Relaxed surfaces of Ti3C2P (P63/mmc)

Miller indices refer to the conventional cell with roughly a = 3.1 Å, c = 16.5 Å. A slab's termination, or an adsorbate's site, needn't be the most stable one. Unless it was free, the lattice is the bulk crystal's, which may come from another functional.

A (10-10) slab (16 C, 8 P and 24 Ti atoms), relaxed in r2SCAN with the first 24 atoms held:
48
Lattice="3.1539 0 0 0 16.3672 0 0 0 28.3566" pbc="T T F"
C 1.577 1.264 11.902
C 1.577 6.92 11.902
Ti 1.577 10.554 11.902
Ti 1.577 13.997 11.902
Ti 0 0 12.813
P 0 4.092 12.813
Ti 0 8.184 12.813
P 0 12.275 12.813
Ti 1.577 2.371 13.723
Ti 1.577 5.813 13.723
C 1.577 9.447 13.723
C 1.577 15.104 13.723
C 0 1.264 14.634
C 0 6.92 14.634
Ti 0 10.554 14.634
Ti 0 13.997 14.634
Ti 1.577 0 15.544
P 1.577 4.092 15.544
Ti 1.577 8.184 15.544
P 1.577 12.275 15.544
Ti 0 2.371 16.454
Ti 0 5.813 16.454
C 0 9.447 16.454
C 0 15.104 16.454
P 0 4.092 7.163
Ti 1.577 2.456 8.355
Ti 1.577 5.728 8.355
C 0 1.315 9.19
C 0 6.868 9.19
P 1.577 4.092 10.107
Ti 1.577 0.053 10.221
Ti 1.577 8.131 10.221
Ti 0 2.399 11.039
Ti 0 5.785 11.039
C 0 9.445 10.987
C 0 15.106 10.987
Ti 1.577 10.582 17.318
Ti 1.577 13.968 17.318
C 1.577 1.261 17.37
C 1.577 6.922 17.37
Ti 0 8.236 18.136
Ti 0 16.315 18.136
P 0 12.275 18.249
C 1.577 9.499 19.166
C 1.577 15.052 19.166
Ti 0 10.64 20.001
Ti 0 13.911 20.001
P 1.577 12.275 21.193

A (10-11) slab (16 C, 8 P and 24 Ti atoms), relaxed in r2SCAN with the first 22 atoms held:
48
Lattice="3.1539 0 0 1.5769 16.5936 0 0 0 28.336" pbc="T T F"
C 3.154 8.719 11.824
Ti 1.577 15.694 12.065
C 1.577 6.076 12.306
P 3.154 3.137 12.738
C 3.154 14.298 12.755
Ti 1.577 9.661 12.904
Ti 1.577 1.289 13.353
Ti 3.154 7.173 13.412
Ti 1.577 13.056 13.47
Ti 1.577 4.685 13.919
C 3.154 0.048 14.069
P 3.154 11.209 14.085
C 1.577 8.269 14.518
Ti 3.154 15.245 14.759
C 3.154 5.627 15
P 1.577 2.687 15.432
C 1.577 13.849 15.449
Ti 3.154 9.211 15.598
Ti 3.154 0.84 16.047
Ti 1.577 6.723 16.106
Ti 3.154 12.607 16.165
Ti 3.154 4.235 16.614
P 3.154 4.106 7.158
Ti 1.577 2.296 8.063
Ti 1.577 5.508 8.609
C 3.154 1.044 8.703
Ti 3.154 16.216 9.51
C 3.154 6.485 9.625
P 1.577 3.601 10.066
C 1.577 14.833 10.056
Ti 3.154 1.779 10.708
Ti 3.154 13.579 10.785
Ti 1.577 7.57 10.852
P 1.577 11.69 11.218
Ti 3.154 5.113 11.266
C 1.577 0.514 11.381
P 1.577 10.771 16.827
C 3.154 16.203 16.766
C 3.154 7.84 17.21
Ti 1.577 14.799 17.312
C 1.577 5.163 17.674
C 3.154 13.414 18.158
Ti 1.577 8.821 18.285
Ti 3.154 6.302 18.605
Ti 1.577 12.167 18.753
P 3.154 10.368 19.821
C 1.577 7.294 19.891
Ti 3.154 8.186 20.758

A (20-21) slab (32 C, 16 P and 48 Ti atoms), relaxed in r2SCAN with the first 54 atoms held:
96
Lattice="3.1539 0 0 1.5769 32.8482 0 0 0 29.3003" pbc="T T F"
C 1.577 0.881 11.651
Ti 1.577 24.239 11.773
C 3.154 14.748 11.895
C 1.577 6.518 12.122
P 1.577 28.316 12.113
Ti 3.154 18.37 12.197
Ti 1.577 10.139 12.424
Ti 3.154 21.801 12.483
Ti 1.577 32.394 12.453
Ti 1.577 13.57 12.71
P 3.154 3.623 12.794
C 3.154 25.422 12.785
C 1.577 17.191 13.012
Ti 3.154 7.701 13.134
C 3.154 31.059 13.256
P 3.154 11.779 13.474
C 1.577 22.828 13.483
Ti 1.577 1.832 13.558
Ti 1.577 5.263 13.844
Ti 3.154 15.856 13.814
Ti 1.577 26.45 13.785
C 1.577 8.885 14.146
Ti 1.577 29.88 14.071
P 3.154 19.934 14.155
C 3.154 0.654 14.373
Ti 3.154 24.012 14.495
C 1.577 14.521 14.617
C 3.154 6.29 14.843
P 3.154 28.089 14.835
Ti 1.577 18.143 14.919
Ti 3.154 9.912 15.146
Ti 1.577 21.574 15.205
Ti 3.154 32.167 15.175
Ti 3.154 13.343 15.432
P 1.577 3.396 15.516
C 1.577 25.195 15.507
C 3.154 16.964 15.734
Ti 1.577 7.474 15.856
C 1.577 30.832 15.978
P 1.577 11.552 16.196
C 3.154 22.601 16.204
Ti 3.154 1.605 16.28
Ti 1.577 15.629 16.536
Ti 3.154 26.223 16.507
Ti 3.154 5.036 16.566
Ti 3.154 29.653 16.793
C 3.154 8.658 16.868
P 1.577 19.707 16.877
C 1.577 0.427 17.095
Ti 1.577 23.785 17.217
C 3.154 14.294 17.339
C 1.577 6.063 17.565
Ti 3.154 17.916 17.641
P 1.577 27.862 17.557
P 3.154 4.109 7.159
Ti 1.577 2.379 8.21
Ti 1.577 5.63 8.486
P 3.154 20.39 8.496
C 3.154 1.179 8.948
C 3.154 6.696 9.417
Ti 1.577 18.664 9.553
Ti 1.577 21.927 9.801
Ti 3.154 32.673 9.871
P 1.577 3.854 10.096
C 3.154 17.453 10.291
Ti 1.577 7.866 10.547
C 1.577 31.329 10.536
C 3.154 23.032 10.712
Ti 3.154 2.088 10.883
Ti 3.154 5.46 11.167
Ti 1.577 16.111 11.231
C 3.154 9.111 11.42
P 1.577 20.163 11.434
Ti 3.154 30.151 11.387
Ti 1.577 9.717 17.822
Ti 1.577 31.926 17.756
Ti 3.154 21.398 17.895
Ti 1.577 13.091 18.104
C 3.154 24.995 18.224
Ti 3.154 7.311 18.442
C 1.577 16.734 18.461
C 3.154 30.606 18.707
P 3.154 11.326 18.891
C 1.577 22.382 18.894
Ti 3.154 15.361 19.115
Ti 1.577 26.064 19.206
Ti 1.577 29.405 19.39
C 1.577 8.482 19.575
Ti 3.154 23.583 19.741
C 1.577 14.017 20.038
Ti 3.154 9.551 20.501
P 3.154 27.721 20.608
Ti 3.154 12.809 20.773
C 1.577 24.675 20.94
Ti 3.154 25.632 21.731
P 1.577 11.081 21.827

A (10-12) slab (16 C, 8 P and 24 Ti atoms), relaxed in r2SCAN:
48
Lattice="3.1539 0 0 0 17.2548 0 0 0 27.4279" pbc="T T F"
Ti 1.577 5.22 7.568
P 1.577 2.954 8.237
C 0 5.932 8.575
Ti 0 1.105 9.076
C 1.577 17.074 9.504
Ti 0 4.224 9.982
Ti 1.577 6.724 9.99
Ti 0 15.609 10.084
C 1.577 14.168 10.328
P 1.577 10.865 10.801
Ti 0 12.827 10.771
C 0 7.692 11.032
P 0 2.14 11.209
C 1.577 5.018 11.182
Ti 1.577 0.271 11.658
Ti 1.577 8.567 12.121
C 0 16.193 12.098
Ti 0 5.975 12.446
Ti 1.577 14.695 12.507
Ti 1.577 3.452 12.636
C 0 13.199 12.829
Ti 1.577 11.819 13.213
P 0 9.913 13.535
C 1.577 6.959 13.627
C 0 4.243 13.801
P 1.577 1.289 13.893
Ti 0 16.638 14.215
C 1.577 15.257 14.599
Ti 0 7.75 14.792
Ti 0 13.762 14.921
Ti 1.577 5.227 14.982
Ti 0 2.635 15.307
C 1.577 12.263 15.33
Ti 0 10.931 15.77
C 0 6.184 16.246
P 1.577 9.061 16.219
C 1.577 3.51 16.396
P 0 0.337 16.627
Ti 1.577 15.63 16.657
C 0 14.289 17.1
Ti 1.577 12.847 17.344
Ti 0 4.478 17.438
Ti 1.577 6.978 17.446
C 0 11.383 17.924
Ti 1.577 10.097 18.352
C 1.577 5.27 18.853
P 0 8.248 19.191
Ti 0 5.982 19.86

A (0001) slab (16 C, 8 P and 24 Ti atoms), relaxed in r2SCAN:
48
Lattice="5.4626 0 0 0 6.3077 0 0 0 31.0672" pbc="T T F"
P 4.494 1.856 7.184
P 0.035 6.294 7.27
Ti 3.734 0.109 9.099
Ti 0.891 1.607 9.094
Ti 3.723 3.149 9.125
Ti 0.901 4.871 9.102
C 1.859 3.217 10.034
C 1.848 0.067 10.119
C 4.597 4.8 10.118
C 4.593 1.637 10.223
Ti 2.761 1.631 11.437
Ti 0.044 3.218 11.439
Ti 2.767 4.797 11.411
Ti 0.037 0.074 11.463
C 3.675 0.061 12.682
C 0.951 1.645 12.688
C 3.675 3.221 12.677
C 0.951 4.794 12.682
Ti 1.861 0.063 13.788
Ti 4.586 1.644 13.794
Ti 1.861 3.218 13.781
Ti 4.587 4.793 13.784
P 0.036 0.065 15.51
P 2.768 1.644 15.51
P 0.038 3.22 15.509
P 2.768 4.795 15.511
Ti 1.856 0.067 17.225
Ti 4.593 1.643 17.239
Ti 1.856 3.219 17.237
Ti 4.592 4.793 17.233
C 3.683 0.069 18.331
C 0.944 1.646 18.343
C 3.683 3.219 18.339
C 0.944 4.793 18.339
Ti 0.03 0.056 19.583
Ti 2.775 1.643 19.581
Ti 0.036 3.222 19.609
Ti 2.769 4.807 19.558
C 1.862 0.062 20.797
C 1.866 3.225 20.902
C 4.579 4.8 20.901
C 4.591 1.642 20.987
Ti 3.623 0.033 21.926
Ti 0.992 1.575 21.895
Ti 3.632 3.297 21.918
Ti 1.003 4.842 21.922
P 2.767 4.72 23.75
P 1.763 0.282 23.836
